Relaxed structures: Fm-3m TaN(100) on P4/mbm RbAlF4(100)

10 cells of TaN(100) on 3 of RbAlF4(100), with [011] along [001]; the film is strained by +0.4% and −1.9% in the plane and +0.6% along its normal. The learned potential PET-MAD placed the film on the substrate, for up to three pairs of terminations. DFT then relaxed up to 6 Å on each side of the interface, with the rest of the substrate held and the rest of the film rigid, and the same atoms of each slab alone.

The interface (24 Al, 96 F, 60 N, 24 Rb and 60 Ta atoms), relaxed in r2SCAN+rVV10:
264
Lattice="0 6.233 0 -15.2235 0 0 0 0 48" pbc="T T F"
F -13.78 0.009 6.961
F -8.705 0.009 6.961
F -3.631 0.009 6.961
Rb -14.903 3.124 7.849
Rb -9.829 3.124 7.849
Rb -4.754 3.124 7.849
F -12.23 1.639 8.13
F -7.156 1.639 8.13
F -2.081 1.639 8.13
F -12.236 4.606 8.135
F -7.161 4.606 8.135
F -2.087 4.606 8.135
Al -12.762 0.008 8.351
Al -7.688 0.008 8.351
Al -2.613 0.008 8.351
F -14.17 0.013 9.418
F -9.095 0.013 9.418
F -4.021 0.013 9.418
F -11.682 0.009 9.885
F -6.608 0.009 9.885
F -1.533 0.009 9.885
Rb -12.621 3.122 10.808
Rb -7.546 3.122 10.808
Rb -2.472 3.122 10.808
Al -10.164 0.004 10.922
Al -5.089 0.004 10.922
Al -0.015 0.004 10.922
F -15.207 1.761 10.881
F -10.132 1.761 10.881
F -5.058 1.761 10.881
F -15.206 4.479 10.864
F -10.131 4.479 10.864
F -5.057 4.479 10.864
F -13.713 0 11.941
F -8.639 0 11.941
F -3.564 0 11.941
F -11.169 6.23 12.432
F -6.095 6.23 12.432
F -1.02 6.23 12.432
Al -12.686 0 13.459
Al -7.612 0 13.459
Al -2.537 0 13.459
F -12.686 1.762 13.459
F -7.612 1.762 13.459
F -2.537 1.762 13.459
Rb -10.149 3.116 13.459
Rb -5.074 3.116 13.459
Rb 0 3.116 13.459
F -12.686 4.471 13.459
F -7.612 4.471 13.459
F -2.537 4.471 13.459
F -14.201 0 14.481
F -9.127 0 14.481
F -4.053 0 14.481
F -11.664 0 14.974
F -6.59 0 14.974
F -1.515 0 14.974
Al -10.149 0 15.996
Al -5.074 0 15.996
Al 0 0 15.996
F -10.149 1.762 15.996
F -5.074 1.762 15.996
F 0 1.762 15.996
Rb -12.686 3.116 15.996
Rb -7.612 3.116 15.996
Rb -2.537 3.116 15.996
F -10.149 4.471 15.996
F -5.074 4.471 15.996
F 0 4.471 15.996
F -13.708 0 17.018
F -8.634 0 17.018
F -3.559 0 17.018
F -11.171 0 17.511
F -6.096 0 17.511
F -1.022 0 17.511
Al -12.686 0 18.533
Al -7.612 0 18.533
Al -2.537 0 18.533
F -12.686 1.762 18.533
F -7.612 1.762 18.533
F -2.537 1.762 18.533
Rb -10.149 3.116 18.533
Rb -5.074 3.116 18.533
Rb 0 3.116 18.533
F -12.686 4.471 18.533
F -7.612 4.471 18.533
F -2.537 4.471 18.533
F -14.201 0 19.555
F -9.127 0 19.555
F -4.053 0 19.555
F -11.664 0 20.049
F -6.59 0 20.049
F -1.515 0 20.049
Al -10.149 0 21.071
Al -5.074 0 21.071
Al 0 0 21.071
F -10.149 1.762 21.071
F -5.074 1.762 21.071
F 0 1.762 21.071
Rb -12.686 3.116 21.071
Rb -7.612 3.116 21.071
Rb -2.537 3.116 21.071
F -10.149 4.471 21.071
F -5.074 4.471 21.071
F 0 4.471 21.071
F -8.655 0.013 22.119
F -13.697 6.207 22.104
F -3.536 6.228 22.051
F -11.147 0.017 22.579
F -0.983 0.016 22.629
F -6.124 6.223 22.596
F -2.462 4.39 23.461
F -12.695 1.749 23.611
Rb -15.192 3.128 23.601
Rb -5.064 3.151 23.621
F -12.601 4.477 23.642
Al -2.546 6.143 23.578
Al -12.634 6.226 23.603
Al -7.666 6.228 23.635
F -2.579 1.648 23.716
F -7.635 1.749 23.659
Rb -10.16 3.071 23.656
F -7.694 4.48 23.651
F -4.098 5.917 24.507
F -14.107 6.186 24.681
F -9.153 0.059 24.791
F -11.536 0.097 25.09
F -6.642 6.212 25.143
F -1.662 5.99 25.209
F -4.696 1.593 25.872
F -0.266 1.653 25.866
Al -5.106 6.15 25.99
Al -0.057 6.165 26.012
F -15.211 4.437 26.121
F -10.206 4.262 26.202
F -4.98 4.443 26.215
Rb -2.492 3.142 26.34
Al -10.204 5.962 26.298
Rb -12.934 2.67 26.542
Rb -7.318 2.679 26.545
F -8.871 0.319 27.252
F -11.415 0.304 27.437
F -14.444 0.16 27.501
F -5.757 0.186 27.561
N -0.993 1.74 29.302
N -3.995 1.763 29.284
N -10.108 1.983 29.315
N -13.168 1.898 29.443
N -7.045 1.914 29.433
N -3.987 4.889 29.387
N -1 4.888 29.38
N -10.099 5.04 29.404
N -13.127 4.917 29.5
N -7.091 4.941 29.501
Ta -14.634 0.194 29.722
Ta -5.568 0.22 29.725
Ta -2.507 0.236 29.703
Ta -11.577 0.401 29.709
Ta -8.634 0.421 29.71
Ta -14.794 3.288 29.777
Ta -5.418 3.309 29.771
Ta -2.49 3.279 29.778
Ta -11.565 3.508 29.794
Ta -8.641 3.511 29.796
Ta -13.134 1.686 31.688
Ta -7.109 1.736 31.678
Ta -10.104 1.846 31.694
Ta -3.958 1.924 31.668
Ta -1.035 1.944 31.681
Ta -10.119 4.781 31.692
Ta -13.203 5.049 31.739
Ta -4.131 5.032 31.686
Ta -0.89 4.979 31.68
Ta -6.992 5.05 31.731
N -2.489 0.287 31.828
N -11.54 0.211 31.923
N -8.663 0.203 31.905
N -11.761 3.337 31.919
N -14.602 3.38 31.902
N -8.471 3.366 31.924
N -5.597 3.382 31.896
N -2.521 3.563 31.937
N -14.767 0.361 31.954
N -5.492 0.404 31.973
N -13.138 1.674 33.919
N -7.124 1.824 33.92
N -10.082 1.926 33.921
N -3.935 1.897 33.892
N -1.027 1.93 33.904
N -10.132 4.827 33.911
N -0.926 4.884 33.911
N -4.082 5.034 33.917
N -13.178 5.029 33.966
N -6.993 5.07 33.951
Ta -11.504 0.244 34.17
Ta -8.687 0.246 34.171
Ta -14.798 0.296 34.181
Ta -2.435 0.259 34.179
Ta -5.5 0.452 34.192
Ta -14.569 3.31 34.175
Ta -11.754 3.338 34.177
Ta -5.559 3.395 34.175
Ta -8.49 3.467 34.18
Ta -2.543 3.515 34.183
Ta -13.158 1.812 36.169
Ta -10.113 1.812 36.169
Ta -7.069 1.812 36.169
Ta -4.024 1.812 36.169
Ta -0.979 1.812 36.169
Ta -13.158 4.929 36.169
Ta -10.113 4.929 36.169
Ta -7.069 4.929 36.169
Ta -4.024 4.929 36.169
Ta -0.979 4.929 36.169
N -14.679 0.249 36.392
N -11.635 0.249 36.392
N -8.59 0.249 36.392
N -5.545 0.249 36.392
N -2.501 0.249 36.392
N -14.679 3.366 36.392
N -11.635 3.366 36.392
N -8.59 3.366 36.392
N -5.545 3.366 36.392
N -2.501 3.366 36.392
N -13.157 1.871 38.395
N -10.112 1.871 38.395
N -7.068 1.871 38.395
N -4.023 1.871 38.395
N -0.978 1.871 38.395
N -13.157 4.987 38.395
N -10.112 4.987 38.395
N -7.068 4.987 38.395
N -4.023 4.987 38.395
N -0.978 4.987 38.395
Ta -14.68 0.307 38.653
Ta -11.635 0.307 38.653
Ta -8.59 0.307 38.653
Ta -5.545 0.307 38.653
Ta -2.501 0.307 38.653
Ta -14.68 3.424 38.653
Ta -11.635 3.424 38.653
Ta -8.59 3.424 38.653
Ta -5.545 3.424 38.653
Ta -2.501 3.424 38.653
Ta -13.157 1.788 40.581
Ta -10.112 1.788 40.581
Ta -7.068 1.788 40.581
Ta -4.023 1.788 40.581
Ta -0.978 1.788 40.581
Ta -13.157 4.904 40.581
Ta -10.112 4.904 40.581
Ta -7.068 4.904 40.581
Ta -4.023 4.904 40.581
Ta -0.978 4.904 40.581
N -14.679 0.233 40.948
N -11.634 0.233 40.948
N -8.589 0.233 40.948
N -5.544 0.233 40.948
N -2.5 0.233 40.948
N -14.679 3.35 40.948
N -11.634 3.35 40.948
N -8.589 3.35 40.948
N -5.544 3.35 40.948
N -2.5 3.35 40.948

The strained slab of Fm-3m TaN(100) alone (60 N and 60 Ta atoms), relaxed in r2SCAN+rVV10:
120
Lattice="0 6.233 0 -15.2235 0 0 0 0 25.6" pbc="T T F"
N -13.251 1.743 7.017
N -10.238 1.709 7.048
N -7.175 1.739 7.022
N -1.099 1.747 7.017
N -13.285 4.849 7.023
N -1.068 4.841 7.03
N -10.213 4.862 7.027
N -4.137 4.861 7.028
N -4.119 1.705 7.054
N -7.179 4.814 7.056
Ta -14.789 0.197 7.424
Ta -11.763 0.163 7.414
Ta -8.682 0.163 7.432
Ta -5.673 0.155 7.432
Ta -2.584 0.162 7.419
Ta -14.784 3.278 7.407
Ta -11.741 3.309 7.429
Ta -8.722 3.265 7.428
Ta -5.633 3.265 7.431
Ta -2.617 3.301 7.431
Ta -13.371 1.626 9.349
Ta -10.158 1.795 9.347
Ta -13.16 4.787 9.343
Ta -1.181 4.825 9.342
Ta -0.993 1.619 9.355
Ta -7.184 1.651 9.379
Ta -4.176 1.834 9.351
Ta -10.286 4.744 9.37
Ta -4.085 4.752 9.375
Ta -7.168 4.992 9.353
N -11.699 0.199 9.535
N -2.673 0.205 9.542
N -14.797 3.305 9.525
N -8.803 0.145 9.577
N -5.541 0.173 9.572
N -11.797 3.147 9.584
N -2.534 3.184 9.583
N -8.604 3.33 9.558
N -5.761 3.327 9.565
N -14.777 6.223 9.583
N -1 1.645 11.573
N -13.364 1.651 11.568
N -7.184 1.692 11.595
N -10.16 1.822 11.558
N -4.173 1.859 11.559
N -13.164 4.814 11.562
N -10.28 4.777 11.588
N -4.087 4.791 11.592
N -1.179 4.857 11.559
N -7.169 5.01 11.557
Ta -11.682 0.226 11.822
Ta -8.806 0.18 11.832
Ta -5.542 0.218 11.832
Ta -2.69 0.244 11.826
Ta -11.808 3.148 11.833
Ta -2.523 3.201 11.833
Ta -14.803 3.318 11.819
Ta -8.595 3.379 11.831
Ta -5.763 3.377 11.832
Ta -14.773 6.209 11.832
Ta -13.266 1.6 13.814
Ta -10.221 1.6 13.814
Ta -7.176 1.6 13.814
Ta -4.132 1.6 13.814
Ta -1.087 1.6 13.814
Ta -13.266 4.716 13.814
Ta -10.221 4.716 13.814
Ta -7.176 4.716 13.814
Ta -4.132 4.716 13.814
Ta -1.087 4.716 13.814
N -14.787 0.036 14.036
N -11.742 0.036 14.036
N -8.698 0.036 14.036
N -5.653 0.036 14.036
N -2.608 0.036 14.036
N -14.787 3.153 14.036
N -11.742 3.153 14.036
N -8.698 3.153 14.036
N -5.653 3.153 14.036
N -2.608 3.153 14.036
N -13.265 1.658 16.039
N -10.22 1.658 16.039
N -7.175 1.658 16.039
N -4.131 1.658 16.039
N -1.086 1.658 16.039
N -13.265 4.775 16.039
N -10.22 4.775 16.039
N -7.175 4.775 16.039
N -4.131 4.775 16.039
N -1.086 4.775 16.039
Ta -14.787 0.094 16.298
Ta -11.743 0.094 16.298
Ta -8.698 0.094 16.298
Ta -5.653 0.094 16.298
Ta -2.608 0.094 16.298
Ta -14.787 3.211 16.298
Ta -11.743 3.211 16.298
Ta -8.698 3.211 16.298
Ta -5.653 3.211 16.298
Ta -2.608 3.211 16.298
Ta -13.265 1.575 18.225
Ta -10.22 1.575 18.225
Ta -7.175 1.575 18.225
Ta -4.131 1.575 18.225
Ta -1.086 1.575 18.225
Ta -13.265 4.691 18.225
Ta -10.22 4.691 18.225
Ta -7.175 4.691 18.225
Ta -4.131 4.691 18.225
Ta -1.086 4.691 18.225
N -14.786 0.02 18.592
N -11.742 0.02 18.592
N -8.697 0.02 18.592
N -5.652 0.02 18.592
N -2.607 0.02 18.592
N -14.786 3.137 18.592
N -11.742 3.137 18.592
N -8.697 3.137 18.592
N -5.652 3.137 18.592
N -2.607 3.137 18.592

The interface (24 Al, 96 F, 60 N, 24 Rb and 60 Ta atoms), relaxed in r2SCAN+rVV10:
264
Lattice="0 6.233 0 -15.2235 0 0 0 0 48" pbc="T T F"
F -11.243 0.006 7.126
F -6.169 0.006 7.126
F -1.094 0.006 7.126
Rb -10.363 3.125 7.683
Rb -5.288 3.125 7.683
Rb -0.214 3.125 7.683
F -12.979 4.573 7.846
F -7.905 4.573 7.846
F -2.831 4.573 7.846
F -12.98 1.668 7.851
F -7.906 1.668 7.851
F -2.832 1.668 7.851
Al -12.619 0.004 8.171
Al -7.544 0.004 8.171
Al -2.47 0.004 8.171
F -14.194 0.002 9.159
F -9.119 0.002 9.159
F -4.045 0.002 9.159
F -11.711 0.002 9.685
F -6.637 0.002 9.685
F -1.562 0.002 9.685
F -10.182 1.76 10.635
F -5.108 1.76 10.635
F -0.033 1.76 10.635
Rb -12.745 3.118 10.562
Rb -7.67 3.118 10.562
Rb -2.596 3.118 10.562
F -10.182 4.475 10.629
F -5.108 4.475 10.629
F -0.033 4.475 10.629
Al -15.215 0.001 10.669
Al -10.14 0.001 10.669
Al -5.066 0.001 10.669
F -13.706 0 11.688
F -8.631 0 11.688
F -3.557 0 11.688
F -11.159 6.231 12.192
F -6.085 6.231 12.192
F -1.01 6.231 12.192
Al -12.686 0 13.21
Al -7.612 0 13.21
Al -2.537 0 13.21
F -12.686 1.762 13.21
F -7.612 1.762 13.21
F -2.537 1.762 13.21
Rb -10.149 3.116 13.21
Rb -5.074 3.116 13.21
Rb 0 3.116 13.21
F -12.686 4.471 13.21
F -7.612 4.471 13.21
F -2.537 4.471 13.21
F -14.201 0 14.232
F -9.127 0 14.232
F -4.053 0 14.232
F -11.664 0 14.726
F -6.59 0 14.726
F -1.515 0 14.726
Al -10.149 0 15.748
Al -5.074 0 15.748
Al 0 0 15.748
F -10.149 1.762 15.748
F -5.074 1.762 15.748
F 0 1.762 15.748
Rb -12.686 3.116 15.748
Rb -7.612 3.116 15.748
Rb -2.537 3.116 15.748
F -10.149 4.471 15.748
F -5.074 4.471 15.748
F 0 4.471 15.748
F -13.708 0 16.77
F -8.634 0 16.77
F -3.559 0 16.77
F -11.171 0 17.263
F -6.096 0 17.263
F -1.022 0 17.263
Al -12.686 0 18.285
Al -7.612 0 18.285
Al -2.537 0 18.285
F -12.686 1.762 18.285
F -7.612 1.762 18.285
F -2.537 1.762 18.285
Rb -10.149 3.116 18.285
Rb -5.074 3.116 18.285
Rb 0 3.116 18.285
F -12.686 4.471 18.285
F -7.612 4.471 18.285
F -2.537 4.471 18.285
F -14.201 0 19.307
F -9.127 0 19.307
F -4.053 0 19.307
F -11.664 0 19.8
F -6.59 0 19.8
F -1.515 0 19.8
Al -10.149 0 20.822
Al -5.074 0 20.822
Al 0 0 20.822
F -10.149 1.762 20.822
F -5.074 1.762 20.822
F 0 1.762 20.822
Rb -12.686 3.116 20.822
Rb -7.612 3.116 20.822
Rb -2.537 3.116 20.822
F -10.149 4.471 20.822
F -5.074 4.471 20.822
F 0 4.471 20.822
F -3.532 0.004 21.796
F -13.682 6.223 21.831
F -8.614 6.232 21.814
F -6.082 6.228 22.344
F -11.122 0.006 22.373
F -1.004 6.228 22.387
Al -7.616 0.008 23.318
Al -2.591 0.013 23.342
F -12.659 1.771 23.338
Rb -15.211 3.13 23.293
Al -12.647 0.018 23.357
F -7.601 1.761 23.352
F -2.526 1.763 23.353
Rb -10.139 3.101 23.436
Rb -5.056 3.112 23.443
F -12.636 4.499 23.401
F -7.613 4.486 23.378
F -2.556 4.496 23.38
F -14.185 0.025 24.328
F -4.163 0.051 24.267
F -9.129 0.019 24.361
F -6.667 0.01 24.886
F -1.744 0.017 25.012
F -11.731 0.078 24.978
F -0.062 4.506 25.633
Al -0.1 0.011 25.676
F -0.063 1.75 25.658
Al -10.102 0.014 25.845
Al -5.174 0.019 25.807
F -10.302 4.527 25.86
F -4.786 4.58 25.893
F -10.199 1.737 25.951
F -4.814 1.691 25.95
Rb -12.781 3.119 26.113
Rb -2.42 3.126 26.144
Rb -7.63 3.308 26.285
F -8.967 6.153 27.183
F -14.935 6.227 27.339
F -6.014 6.201 27.333
N -10.535 4.574 29.138
N -1.365 4.622 29.141
N -10.538 1.447 29.187
N -13.527 1.526 29.199
N -7.475 1.538 29.239
N -4.376 1.509 29.236
N -1.377 1.537 29.16
N -7.455 4.523 29.216
N -13.544 4.574 29.168
N -4.377 4.643 29.188
Ta -8.981 6.101 29.477
Ta -15.046 6.191 29.511
Ta -5.97 6.182 29.51
Ta -12.013 3.04 29.604
Ta -9.071 2.989 29.585
Ta -15.086 3.07 29.574
Ta -5.845 3.084 29.595
Ta -2.87 3.104 29.623
Ta -12.038 6.131 29.555
Ta -2.852 6.187 29.558
Ta -13.61 1.365 31.511
Ta -7.436 1.368 31.504
Ta -4.501 1.432 31.516
Ta -1.304 1.388 31.502
Ta -10.483 1.546 31.499
Ta -10.51 4.526 31.506
Ta -4.379 4.489 31.52
Ta -1.438 4.514 31.506
Ta -13.511 4.601 31.504
Ta -7.48 4.682 31.479
N -15.053 3.021 31.693
N -12.102 2.979 31.742
N -8.882 3.035 31.714
N -6.017 3.03 31.719
N -2.925 6.135 31.68
N -11.966 6.163 31.684
N -9.061 6.155 31.711
N -2.889 2.887 31.767
N -15.107 6.029 31.761
N -5.882 6.07 31.762
N -13.558 1.492 33.708
N -10.498 1.52 33.7
N -7.458 1.495 33.714
N -4.43 1.509 33.718
N -1.357 1.497 33.7
N -13.541 4.63 33.708
N -10.507 4.614 33.699
N -7.469 4.641 33.703
N -4.407 4.614 33.715
N -1.381 4.614 33.702
Ta -15.067 3.078 34.003
Ta -12.033 3.066 34.001
Ta -8.969 3.079 34
Ta -5.955 3.085 33.997
Ta -2.89 3.052 33.995
Ta -15.076 6.175 34.002
Ta -12.011 6.197 34.003
Ta -8.996 6.193 34
Ta -5.928 6.182 34.003
Ta -2.892 6.198 34.002
Ta -13.573 1.131 35.969
Ta -10.529 1.131 35.969
Ta -7.484 1.131 35.969
Ta -4.439 1.131 35.969
Ta -1.395 1.131 35.969
Ta -13.573 4.248 35.969
Ta -10.529 4.248 35.969
Ta -7.484 4.248 35.969
Ta -4.439 4.248 35.969
Ta -1.395 4.248 35.969
N -15.095 2.685 36.192
N -12.05 2.685 36.192
N -9.005 2.685 36.192
N -5.961 2.685 36.192
N -2.916 2.685 36.192
N -15.095 5.801 36.192
N -12.05 5.801 36.192
N -9.005 5.801 36.192
N -5.961 5.801 36.192
N -2.916 5.801 36.192
N -13.573 1.19 38.194
N -10.528 1.19 38.194
N -7.483 1.19 38.194
N -4.439 1.19 38.194
N -1.394 1.19 38.194
N -13.573 4.306 38.194
N -10.528 4.306 38.194
N -7.483 4.306 38.194
N -4.439 4.306 38.194
N -1.394 4.306 38.194
Ta -15.095 2.743 38.453
Ta -12.051 2.743 38.453
Ta -9.006 2.743 38.453
Ta -5.961 2.743 38.453
Ta -2.916 2.743 38.453
Ta -15.095 5.859 38.453
Ta -12.051 5.859 38.453
Ta -9.006 5.859 38.453
Ta -5.961 5.859 38.453
Ta -2.916 5.859 38.453
Ta -13.573 1.107 40.38
Ta -10.528 1.107 40.38
Ta -7.483 1.107 40.38
Ta -4.439 1.107 40.38
Ta -1.394 1.107 40.38
Ta -13.573 4.223 40.38
Ta -10.528 4.223 40.38
Ta -7.483 4.223 40.38
Ta -4.439 4.223 40.38
Ta -1.394 4.223 40.38
N -15.094 2.669 40.748
N -12.049 2.669 40.748
N -9.005 2.669 40.748
N -5.96 2.669 40.748
N -2.915 2.669 40.748
N -15.094 5.785 40.748
N -12.049 5.785 40.748
N -9.005 5.785 40.748
N -5.96 5.785 40.748
N -2.915 5.785 40.748
